Relaxed structures from a DFT study of these cases:
- Hf on Zn's site with added H near the interface of amorphous HfO2 on amorphous InGaZn4O7
- Hf on Zn's site near the interface of amorphous HfO2 on amorphous InGaZn4O7

They can include metastable forms and reference structures, such as a clean host or a free molecule. Learned potentials proposed many of the starting structures, and made any amorphous part.

A periodic cell (Ga11Hf41In11O157Zn43, charge +2), relaxed in r2SCAN:
263
Lattice="11 0 0 0 11 0 0 0 26.5684" pbc="T T T"
O 4.383 8.588 0.119
O 10.901 7.131 0.577
O 2.924 6.479 0.653
In 1.53 2.524 0.825
O 6.749 8.979 0.934
O 9.706 9.519 0.882
Zn 7.316 7.122 1.141
Zn 0.166 10.797 1.052
O 6.156 5.558 1.307
Zn 5.874 1.805 1.47
O 1.314 4.474 1.48
Zn 2.858 8.373 1.462
O 1.851 9.963 1.518
O 5.164 10.984 1.524
In 7.974 10.526 1.594
O 10.882 1.598 1.985
Zn 4.406 6.008 1.975
Zn 3.32 0.058 2.166
Zn 10.147 7.955 2.214
O 7.804 1.47 2.267
O 2.646 1.872 2.465
O 5.391 3.272 2.594
Zn 5.535 9.163 2.551
Ga 9.312 2.38 2.735
O 8.907 4.145 2.655
Zn 6.932 4.378 2.693
O 8.406 7.26 2.8
O 4.247 7.802 2.864
Zn 1.465 5.169 3.241
O 3.444 5.43 3.627
O 7.057 9.974 3.595
Zn 0.985 1.844 3.697
O 0.106 6.499 3.661
In 3.739 3.219 3.766
O 10.25 9.165 3.931
O 4 10.564 4.004
In 9.053 5.706 4.132
Zn 5.786 0.219 4.432
O 9.957 1.882 4.48
O 1.722 3.519 4.453
O 2.188 8.337 4.546
Zn 8.192 8.676 4.469
O 7.106 4.873 4.621
Ga 3.639 7.067 4.593
Zn 10.126 10.948 4.7
Ga 0.405 7.944 4.781
O 5.041 2.058 5.048
O 1.268 0.297 5.065
Ga 2.728 10.018 5.146
Zn 6.379 3.362 5.482
O 8.279 7.191 5.696
O 5.046 7.387 5.732
Zn 1.056 4.674 5.941
O 10.056 4.949 5.881
Zn 9.562 3.049 6.091
Zn 6.536 6.149 6.076
O 8.89 10.422 6.108
O 2.372 6.082 6.319
O 5.991 10.819 6.423
Ga 1.187 1.337 6.623
O 0.091 7.931 6.586
Zn 4.686 1.304 6.787
O 7.776 2.401 6.755
O 0.445 2.967 6.93
O 5.408 4.533 6.89
Zn 5.309 8.955 6.859
O 3.26 9.466 6.857
Ga 7.668 0.485 6.968
In 9.495 6.547 7.346
Zn 10.164 9.55 7.323
O 2.857 1.129 7.381
Zn 3.756 5.313 7.46
Zn 2.002 7.622 7.591
O 0.176 0.225 7.712
O 7.698 5.491 8.014
In 6.648 3.632 8.416
Ga 2.655 10.444 8.417
O 5.244 2.052 8.517
O 6.294 8.314 8.456
Zn 0.675 3.892 8.706
O 9.38 8.396 8.739
O 7.659 0.225 8.787
O 2.65 4.1 8.839
O 10.812 5.637 8.765
O 3.56 6.88 8.933
O 1.527 9.031 8.894
Zn 3.328 2.309 9.181
Ga 0.235 0.914 9.43
O 4.241 10.332 9.456
Zn 5.788 0.538 9.58
In 6.753 6.446 9.601
Zn 4.592 8.402 9.711
O 2.047 0.763 9.826
O 10.727 2.601 9.797
In 7.679 9.314 9.855
O 5.427 4.826 10.063
In 10.893 8.968 10.227
O 7.427 3.03 10.423
In 3.363 5.384 10.401
O 10.014 10.935 10.36
Zn 8.279 1.25 10.512
Ga 10.38 5.915 10.507
O 8.515 6.086 10.856
O 6.188 7.92 10.982
O 4.07 2.048 11.082
O 0.631 7.172 11.135
O 6.807 10.931 11.182
Zn 5.641 3.255 11.347
In 3.375 10.961 11.434
O 9.011 8.838 11.493
Zn 8.473 4.223 11.591
Zn 10.75 2.542 11.744
O 10.477 4.5 11.7
O 3.923 8.962 11.752
O 1.351 9.845 11.77
O 2.272 4.446 11.988
O 3.758 6.559 12.238
Zn 2.643 2.575 12.278
Hf 2.149 8.041 12.33
Zn 9.44 10.556 12.304
O 9.132 1.512 12.4
Zn 8.355 7.327 12.493
Ga 5.181 7.771 12.618
O 1.011 1.675 12.928
Zn 0.658 5.175 13.095
Zn 6.361 10.899 13.083
O 5.237 3.873 13.175
O 4.377 0.354 13.366
O 6.655 6.934 13.421
O 8.302 4.065 13.527
Zn 3.579 4.934 13.455
Zn 1.032 10.681 13.613
O 1.373 6.846 13.791
Zn 6.587 5.001 13.919
O 9.566 6.589 13.876
O 6.739 1.661 13.991
Ga 8.472 2.269 14.01
O 10.234 9.859 13.951
O 2.313 9.117 14.107
O 2.981 2.77 14.269
O 7.265 9.609 14.267
Zn 10.739 7.991 14.405
O 10.999 4.075 14.62
O 4.685 8.164 14.558
Hf 4.912 2.204 14.686
Zn 4.013 10.094 14.883
Hf 1.111 2.404 14.98
O 3.157 5.532 15.21
O 9.667 1.551 15.292
Hf 9.348 5.151 15.283
O 1.362 0.454 15.432
Hf 2.609 7.481 15.494
Hf 6.664 7.815 15.456
Hf 8.852 10.261 15.462
O 7.348 5.821 15.567
O 5.079 3.734 16.046
O 4.735 0.738 16.071
O 0.741 7.95 16.142
O 8.584 8.32 16.119
O 8.197 3.659 16.153
O 7.61 0.519 16.481
O 1.833 3.194 16.729
O 3.127 9.166 16.72
O 10.321 9.965 16.82
O 5.614 6.7 16.95
O 5.96 9.201 16.913
Hf 3.339 4.625 17.003
O 9.818 5.988 17.037
Hf 1.381 10.266 17.076
Hf 8.738 2.074 17.296
Hf 6.619 4.769 17.317
O 3.037 6.64 17.494
Hf 5.875 0.15 17.62
Hf 10.231 7.919 17.558
Hf 4.585 8.057 18.001
O 10.215 3.537 18.1
O 1.909 0.77 18.178
O 7.245 2.982 18.338
O 10.196 1.046 18.352
O 4.805 4.487 18.443
Hf 0.866 2.401 18.572
O 7.678 5.881 18.712
O 0.694 9.104 18.699
O 7.511 0.422 18.945
O 8.868 8.662 18.948
O 4.694 9.994 18.887
O 2.233 4.047 19.113
O 5.112 1.607 19.178
Hf 9.505 5.126 19.202
O 0.14 6.569 19.186
Hf 9.284 10.652 19.612
O 5.548 7.504 19.748
Hf 4.171 3.376 20.044
Hf 7.154 2.078 20.322
Hf 1.578 5.608 20.346
Hf 7.617 7.713 20.257
O 8.585 3.671 20.424
Hf 4.349 0.096 20.506
O 0.549 2.126 20.547
O 2.639 7.455 20.626
Hf 1.175 8.919 20.588
O 2.405 10.463 20.658
O 8.913 1.165 20.877
O 10.801 4.692 20.884
O 8.877 6.429 20.978
O 10.807 10.395 21.034
O 3.292 1.821 21.065
O 5.846 3.509 21.094
O 8.256 9.561 21.243
O 3.404 4.894 21.291
O 6.119 0.59 21.418
Hf 4.636 7.408 21.647
Hf 9.898 2.783 21.661
O 4.689 9.484 21.792
Hf 1.567 0.92 21.879
O 10.944 7.91 22.041
O 6.658 7.998 22.129
O 1.311 5.832 22.441
O 5.676 5.905 22.585
Hf 10.035 5.962 22.604
O 7.786 2.574 22.679
Hf 6.549 10.055 22.666
O 1.587 3.064 22.896
Hf 9.88 9.864 22.869
O 10.799 1.132 23.008
Hf 6.462 4.104 23.009
O 1.5 9.641 22.952
Hf 2.811 4.503 23.232
O 10.195 3.967 23.311
O 3.539 7.369 23.357
O 8.163 5.486 23.482
Hf 1.495 7.636 23.515
O 8.253 10.872 23.544
O 4.562 3.459 23.637
O 2.533 0.863 23.695
O 8.856 8.197 23.719
Hf 7.039 7.12 24.094
O 5.693 0.617 24.225
O 10.893 6.715 24.54
O 6.043 8.931 24.474
Hf 0.389 2.481 24.569
Hf 7.691 1.48 24.661
O 2.384 5.705 24.846
O 10.726 9.695 24.758
Hf 4.068 1.834 24.873
Hf 1.826 10.421 24.949
O 7.12 3.56 25.003
Zn 9.042 4.136 25.014
O 9.464 2.077 25.189
O 5.555 6.09 25.211
O 2.103 8.423 25.297
O 2.336 2.951 25.458
Hf 3.874 7.147 25.467
Hf 9.802 8.124 25.686
O 3.624 0.012 25.81
O 10.908 4.12 25.811
O 8.118 7.066 25.905
O 0.832 0.892 26.011
Hf 5.532 10.166 26.097
O 7.262 0.358 26.3
Zn 5.864 4.392 26.304
O 5.042 2.601 26.418
Hf 1.047 5.662 26.448

A periodic cell (Ga11Hf41In11O157Zn43, charge +2), relaxed in r2SCAN:
263
Lattice="11 0 0 0 11 0 0 0 26.5684" pbc="T T T"
O 4.401 8.594 0.139
O 2.957 6.458 0.649
O 10.972 7.092 0.554
In 1.516 2.474 0.848
O 6.798 8.951 0.888
O 9.736 9.47 0.89
Zn 0.182 10.757 1.035
Zn 7.34 7.076 1.072
O 6.173 5.526 1.304
Zn 5.887 1.758 1.427
Zn 2.84 8.344 1.399
O 1.322 4.441 1.477
O 1.84 9.918 1.595
In 8.005 10.501 1.554
O 5.147 10.942 1.571
Zn 4.416 5.974 1.935
O 10.875 1.545 2.002
Zn 10.194 7.901 2.171
Zn 3.317 10.991 2.249
O 7.798 1.414 2.303
Zn 5.556 9.104 2.443
O 2.628 1.808 2.504
O 5.398 3.212 2.589
O 8.897 4.101 2.626
Ga 9.308 2.339 2.71
Zn 6.924 4.334 2.662
O 8.441 7.204 2.748
O 4.254 7.785 2.839
Zn 1.475 5.136 3.226
O 3.454 5.398 3.603
O 7.044 9.918 3.572
Zn 0.976 1.797 3.722
In 3.731 3.18 3.734
O 0.108 6.456 3.688
O 10.236 9.108 3.966
In 9.058 5.643 4.085
O 3.942 10.534 4.142
Zn 8.168 8.558 4.302
Zn 5.766 0.173 4.371
O 9.948 1.86 4.457
O 1.716 3.474 4.451
Ga 3.657 7.056 4.508
O 7.093 4.863 4.596
O 2.186 8.287 4.611
Zn 10.096 10.922 4.615
Ga 0.401 7.894 4.807
O 5.034 2.017 5.021
O 1.21 0.232 5.129
Ga 2.665 9.966 5.257
Zn 6.346 3.345 5.423
O 8.284 7.166 5.633
O 5.003 7.365 5.722
Zn 1.004 4.571 5.915
O 10.026 4.875 5.863
Zn 6.511 6.123 6.047
Zn 9.521 2.976 6.058
O 8.955 10.594 6.143
O 2.286 5.972 6.282
O 5.965 10.796 6.406
Ga 1.181 1.218 6.702
Zn 4.633 1.283 6.744
O 7.718 2.427 6.734
O 0.127 7.928 6.653
Zn 5.344 8.948 6.743
O 5.359 4.501 6.843
Ga 7.617 0.528 6.947
O 0.368 2.819 6.958
O 3.026 9.369 7.038
Zn 10.09 9.536 7.222
In 9.452 6.49 7.268
O 2.862 1.077 7.446
Zn 3.691 5.24 7.386
Zn 2.042 7.569 7.502
O 0.435 10.952 7.905
O 7.635 5.517 7.958
In 6.595 3.654 8.381
O 6.231 8.316 8.36
O 5.218 2.044 8.472
O 9.168 8.385 8.584
Ga 2.536 10.389 8.611
Zn 0.627 3.844 8.673
O 10.71 5.57 8.716
O 7.66 0.273 8.757
O 3.47 6.834 8.778
O 2.579 4.102 8.853
Zn 3.311 2.329 9.162
Ga 0.288 0.914 9.533
Zn 4.548 8.311 9.531
Zn 5.718 0.58 9.573
In 6.74 6.487 9.567
O 1.629 8.906 9.551
O 4.192 10.251 9.629
O 10.67 2.58 9.812
In 7.486 9.393 9.825
O 2.079 0.797 9.929
O 5.39 4.91 10.013
In 10.539 8.893 10.038
Zn 8.262 1.368 10.437
O 7.382 3.135 10.386
In 3.366 5.419 10.365
Ga 10.208 5.817 10.427
O 10.08 10.902 10.405
O 8.402 6.094 10.862
O 6.122 8.03 10.875
O 4.044 2.257 11.044
O 6.839 0.089 11.106
O 0.242 7.2 11.1
Zn 5.625 3.388 11.373
O 8.839 8.909 11.437
In 3.5 0.167 11.566
O 3.725 7.322 11.615
Zn 8.395 4.253 11.659
O 10.449 4.553 11.728
Hf 1.936 8.156 11.686
Zn 10.747 2.63 11.791
O 2.385 4.813 12.123
O 1.809 10.012 12.188
O 9.075 1.62 12.311
Zn 9.407 10.637 12.255
Zn 2.718 2.794 12.414
Zn 8.311 7.382 12.513
Ga 5.212 8.056 12.606
O 4.806 9.857 12.624
O 1.029 1.945 13.01
Zn 6.468 10.864 13
Zn 0.485 5.57 13.104
O 5.168 4.069 13.157
O 6.567 7.043 13.396
O 3.758 1.039 13.487
O 1.5 7.368 13.499
O 8.212 4.143 13.569
Zn 1.065 0.014 13.818
O 6.583 1.682 13.83
Zn 3.522 5.058 13.753
O 9.64 6.681 13.799
O 10.258 10.026 13.845
Ga 8.319 2.318 13.915
Zn 6.509 5.112 13.999
Zn 10.748 8.189 14.316
O 7.261 9.611 14.268
O 2.963 3.25 14.416
O 10.967 4.384 14.647
O 4.539 8.207 14.6
Zn 4.096 10.327 14.595
Hf 4.844 2.283 14.716
Hf 1.141 2.796 15.039
O 2.209 9.828 14.977
O 9.386 1.561 15.201
Hf 9.297 5.33 15.374
O 3.065 5.832 15.44
Hf 2.572 7.797 15.384
Hf 8.823 10.322 15.409
Hf 6.557 7.883 15.52
O 7.296 5.937 15.608
O 1.014 0.965 15.673
O 4.803 0.729 16.026
O 5.115 3.857 16.015
O 0.64 7.698 16.015
O 8.531 8.343 16.106
O 8.243 3.787 16.208
O 10.419 9.915 16.541
O 7.607 0.452 16.556
O 1.849 3.42 16.835
Hf 1.415 10.383 16.947
O 5.376 6.591 16.983
O 5.886 9.131 16.968
Hf 8.784 2.097 17.231
Hf 3.405 4.731 17.163
O 9.802 6.019 17.173
O 2.915 8.775 17.157
Hf 6.622 4.727 17.38
Hf 10.23 8.009 17.494
Hf 5.883 0.099 17.674
O 2.052 0.801 18.134
O 10.246 3.507 18.083
Hf 4.497 7.94 18.18
O 10.207 0.985 18.254
O 7.262 2.871 18.305
O 3.012 6.291 18.375
Hf 0.928 2.362 18.542
O 4.906 4.286 18.495
O 0.482 9.363 18.61
O 7.666 5.826 18.744
O 8.83 8.668 18.9
O 4.736 9.909 18.94
O 7.498 0.291 19.017
O 5.122 1.514 19.209
O 2.321 3.849 19.238
Hf 9.552 5.132 19.209
O 0.277 6.837 19.278
Hf 9.355 10.623 19.58
O 5.639 7.449 19.824
Hf 4.196 3.251 20.094
Hf 1.822 5.688 20.138
Hf 7.202 2.001 20.319
Hf 7.676 7.719 20.284
O 8.64 3.65 20.385
Hf 1.097 8.806 20.412
O 0.619 2.022 20.518
O 2.405 10.343 20.577
Hf 4.365 10.988 20.551
O 2.724 7.575 20.701
O 8.985 1.143 20.835
O 10.934 4.69 20.75
O 8.971 6.416 20.937
O 10.872 10.354 21.04
O 5.902 3.429 21.111
O 3.343 1.694 21.169
O 3.577 5.002 21.215
O 8.35 9.526 21.269
O 6.165 0.531 21.434
Hf 9.999 2.757 21.587
Hf 4.701 7.367 21.676
Hf 1.588 0.758 21.845
O 4.715 9.445 21.871
O 10.959 7.963 22.053
O 6.718 7.988 22.156
O 1.401 5.904 22.332
Hf 10.195 5.909 22.498
O 5.763 5.883 22.647
O 7.863 2.532 22.67
Hf 6.587 10.039 22.712
O 1.715 3.196 22.93
Hf 9.905 9.857 22.856
O 10.839 1.144 22.954
Hf 6.543 4.063 22.981
O 1.591 9.708 22.983
O 10.298 3.942 23.224
Hf 2.933 4.628 23.15
O 8.276 5.474 23.445
O 3.59 7.292 23.372
Hf 1.558 7.688 23.447
O 4.623 3.467 23.632
O 8.288 10.868 23.558
O 2.41 0.96 23.763
O 8.861 8.239 23.767
Hf 7.113 7.072 24.087
O 5.722 0.58 24.228
Hf 0.519 2.463 24.503
O 10.975 6.712 24.477
O 6.055 8.884 24.504
Hf 7.759 1.491 24.65
O 10.772 9.678 24.755
Hf 4.071 1.861 24.851
Zn 9.127 4.135 24.919
O 2.465 5.663 24.852
O 7.179 3.557 24.976
Hf 1.843 10.418 24.972
O 9.54 2.075 25.127
O 5.611 6.101 25.255
O 2.154 8.408 25.274
Hf 3.923 7.142 25.463
O 2.389 2.907 25.563
Hf 9.868 8.078 25.639
O 10.972 4.096 25.749
O 3.658 0.008 25.78
O 8.205 6.983 25.898
O 0.838 0.86 26.048
Hf 5.55 10.166 26.057
O 7.259 0.387 26.321
Zn 5.9 4.376 26.258
O 5.094 2.584 26.392
Hf 1.103 5.612 26.407

A periodic cell (Ga11Hf41In11O157Zn43, charge +2), relaxed in r2SCAN:
263
Lattice="11 0 0 0 11 0 0 0 26.5684" pbc="T T T"
O 4.434 8.629 0.049
O 2.981 6.48 0.608
O 10.973 7.145 0.585
In 1.471 2.587 0.832
O 6.797 8.997 0.884
O 9.717 9.519 0.926
Zn 0.107 10.856 1.023
Zn 7.326 7.129 1.102
O 1.881 10.032 1.225
O 6.159 5.57 1.317
Zn 2.848 8.408 1.276
O 5.172 0.006 1.501
Zn 5.873 1.83 1.454
O 1.326 4.54 1.474
In 7.982 10.552 1.587
Zn 4.384 5.986 1.933
O 10.833 1.625 2.012
Zn 3.306 0.09 2.079
Zn 10.143 7.946 2.203
O 7.759 1.483 2.304
Zn 5.54 9.198 2.428
O 2.586 1.877 2.474
O 5.337 3.281 2.606
O 8.863 4.153 2.666
Zn 6.89 4.372 2.683
O 4.227 7.863 2.735
Ga 9.267 2.391 2.759
O 8.393 7.274 2.794
Zn 1.446 5.221 3.229
O 7.014 9.979 3.573
Zn 0.943 1.86 3.707
O 3.415 5.506 3.655
O 0.065 6.492 3.721
In 3.678 3.229 3.752
O 3.908 10.553 3.948
O 10.232 9.171 3.951
In 8.979 5.716 4.12
Zn 5.7 0.188 4.396
Ga 3.695 7.227 4.414
Zn 8.141 8.681 4.437
O 9.905 1.885 4.505
O 1.673 3.559 4.46
O 7.031 4.848 4.624
O 2.156 8.334 4.622
Zn 10.063 10.949 4.714
Ga 0.362 7.948 4.819
O 1.212 0.319 5.083
O 4.937 2.034 5.051
Ga 2.676 10.057 5.159
Zn 6.307 3.311 5.442
O 8.138 7.197 5.675
O 4.965 7.427 5.699
Zn 0.871 4.656 5.913
O 9.903 4.939 5.886
Zn 6.406 6.144 6.007
Zn 9.454 3.031 6.1
O 8.823 10.42 6.116
O 5.931 10.813 6.397
Ga 1.095 1.351 6.64
O 10.929 7.912 6.601
O 2.091 5.94 6.712
Zn 4.573 1.233 6.78
O 7.68 2.393 6.761
O 0.335 2.975 6.945
O 5.311 4.509 6.851
Zn 5.208 8.974 6.866
O 3.282 9.652 6.867
Ga 7.589 0.474 6.966
Zn 3.56 4.936 7.282
In 9.333 6.556 7.312
O 2.748 1.203 7.443
Zn 10.076 9.564 7.367
O 0.052 0.269 7.721
Zn 1.496 7.337 7.923
O 7.604 5.481 8.03
In 6.563 3.623 8.403
Ga 2.554 10.416 8.446
O 5.168 2.041 8.492
O 6.089 8.284 8.5
Zn 0.64 3.946 8.679
O 10.791 5.731 8.705
O 7.566 0.218 8.79
O 9.228 8.409 8.765
O 1.303 9.052 8.846
O 2.62 4.091 8.906
Zn 3.243 2.257 9.192
Ga 0.162 0.967 9.428
O 4.124 10.346 9.539
Zn 5.686 0.558 9.595
In 6.705 6.463 9.629
O 10.728 2.669 9.809
O 1.949 0.714 9.863
O 3.009 7.187 9.865
Zn 4.558 8.455 9.853
In 7.559 9.336 9.891
O 5.388 4.838 10.004
In 10.727 9.023 10.293
O 9.953 0.001 10.388
O 7.359 3.059 10.421
Ga 10.243 5.896 10.442
Zn 8.202 1.282 10.505
In 3.4 5.244 10.526
O 8.42 6.098 10.876
O 6.171 7.949 11.03
O 3.991 2.133 11.07
O 0.379 7.189 11.093
O 6.728 10.986 11.184
Zn 5.621 3.255 11.396
In 3.27 -0.001 11.518
O 8.899 8.921 11.536
Zn 8.412 4.226 11.632
O 10.409 4.541 11.689
Zn 10.763 2.609 11.768
Hf 2.242 7.847 11.781
O 3.94 9.04 11.949
O 1.421 9.729 11.864
O 2.178 4.574 12.124
Zn 2.628 2.688 12.31
Zn 9.368 10.664 12.321
O 9.088 1.626 12.364
O 3.895 6.508 12.36
Zn 8.348 7.36 12.54
Ga 5.19 7.815 12.712
O 1.038 1.716 12.932
Zn 0.491 5.437 13.1
Zn 6.32 10.938 13.085
O 5.22 3.925 13.186
O 4.354 0.492 13.339
O 6.664 6.992 13.509
O 8.253 4.145 13.567
Zn 3.546 5.002 13.644
O 1.531 7.205 13.569
Zn 1.014 10.807 13.702
O 9.692 6.622 13.82
O 10.216 9.95 13.891
O 6.706 1.699 13.977
Ga 8.419 2.338 13.996
Zn 6.532 5.052 14.006
O 3.035 2.907 14.27
Zn 10.814 8.121 14.293
O 7.193 9.65 14.282
O 10.974 4.217 14.619
O 4.62 8.293 14.59
Hf 4.931 2.253 14.74
O 2.212 9.7 14.836
Zn 4.12 10.247 14.864
Hf 1.181 2.634 14.995
O 9.484 1.524 15.259
Hf 9.326 5.243 15.333
O 3.082 5.695 15.411
Hf 2.623 7.674 15.372
Hf 8.811 10.285 15.434
O 1.07 0.813 15.595
Hf 6.601 7.839 15.559
O 7.332 5.875 15.657
O 5.143 3.784 16.029
O 4.777 0.722 16.096
O 0.718 7.743 16.054
O 8.538 8.32 16.101
O 8.255 3.708 16.19
O 7.617 0.453 16.573
O 10.398 9.89 16.614
O 1.915 3.29 16.754
Hf 1.426 10.269 16.893
O 5.385 6.604 16.952
O 5.93 9.126 17.009
O 9.837 5.979 17.105
O 3.022 8.791 17.06
Hf 3.411 4.667 17.174
Hf 8.812 2.06 17.265
Hf 6.673 4.709 17.392
Hf 10.261 7.951 17.51
Hf 5.905 0.093 17.709
O 2.033 0.698 18.095
O 10.302 3.478 18.079
Hf 4.526 7.939 18.183
O 10.241 0.963 18.287
O 7.313 2.902 18.344
O 3.008 6.29 18.317
Hf 0.966 2.293 18.522
O 4.941 4.307 18.494
O 0.617 9.231 18.603
O 7.726 5.84 18.728
O 8.887 8.665 18.912
O 7.532 0.331 19.034
O 4.745 9.91 18.968
O 5.144 1.523 19.214
O 2.364 3.846 19.151
Hf 9.621 5.117 19.182
O 0.233 6.705 19.196
Hf 9.36 10.628 19.618
O 5.676 7.435 19.816
Hf 4.232 3.259 20.092
Hf 1.839 5.681 20.099
Hf 7.719 7.695 20.27
Hf 7.253 2.043 20.361
O 8.697 3.67 20.406
Hf 1.173 8.869 20.449
O 0.685 2.018 20.505
Hf 4.42 0.016 20.578
O 2.763 7.568 20.65
O 2.461 10.374 20.663
O 10.993 4.672 20.75
O 9.032 1.172 20.852
O 9.016 6.408 20.933
O 10.908 10.379 21.038
O 5.93 3.473 21.105
O 3.399 1.719 21.202
O 3.551 4.957 21.209
O 8.382 9.539 21.27
O 6.216 0.554 21.444
Hf 10.078 2.783 21.577
Hf 4.741 7.398 21.674
Hf 1.635 0.808 21.908
O 4.79 9.459 21.866
O 0.005 7.974 22.045
O 6.777 7.975 22.137
O 1.426 5.92 22.327
Hf 10.222 5.927 22.497
O 5.754 5.907 22.643
O 7.852 2.558 22.66
Hf 6.686 10.031 22.68
O 1.694 3.139 22.872
Hf 9.993 9.889 22.895
O 10.851 1.163 22.959
Hf 6.548 4.095 22.994
Hf 2.901 4.586 23.133
O 1.532 9.74 23.057
O 10.32 3.972 23.227
O 8.296 5.503 23.448
O 3.619 7.405 23.366
Hf 1.58 7.698 23.472
O 8.347 10.903 23.543
O 4.623 3.487 23.62
O 2.408 0.962 23.835
O 8.914 8.271 23.774
Hf 7.16 7.105 24.098
O 5.755 0.634 24.241
Hf 0.52 2.477 24.515
O 10.986 6.74 24.503
O 6.145 8.931 24.468
Hf 7.776 1.513 24.634
O 2.469 5.71 24.793
O 10.761 9.755 24.84
Hf 4.09 1.895 24.871
Zn 9.144 4.162 24.923
O 7.192 3.585 24.977
O 9.553 2.124 25.125
Hf 1.857 10.434 25.104
O 5.652 6.124 25.241
O 2.133 8.396 25.31
Hf 3.959 7.15 25.425
O 2.404 2.98 25.532
Hf 9.875 8.129 25.676
O 3.704 0.057 25.791
O 10.998 4.133 25.763
O 8.211 7.034 25.922
Hf 5.605 10.212 26.022
O 0.829 0.958 26.063
O 7.325 0.402 26.3
Zn 5.93 4.415 26.268
O 5.1 2.642 26.408
Hf 1.11 5.691 26.378
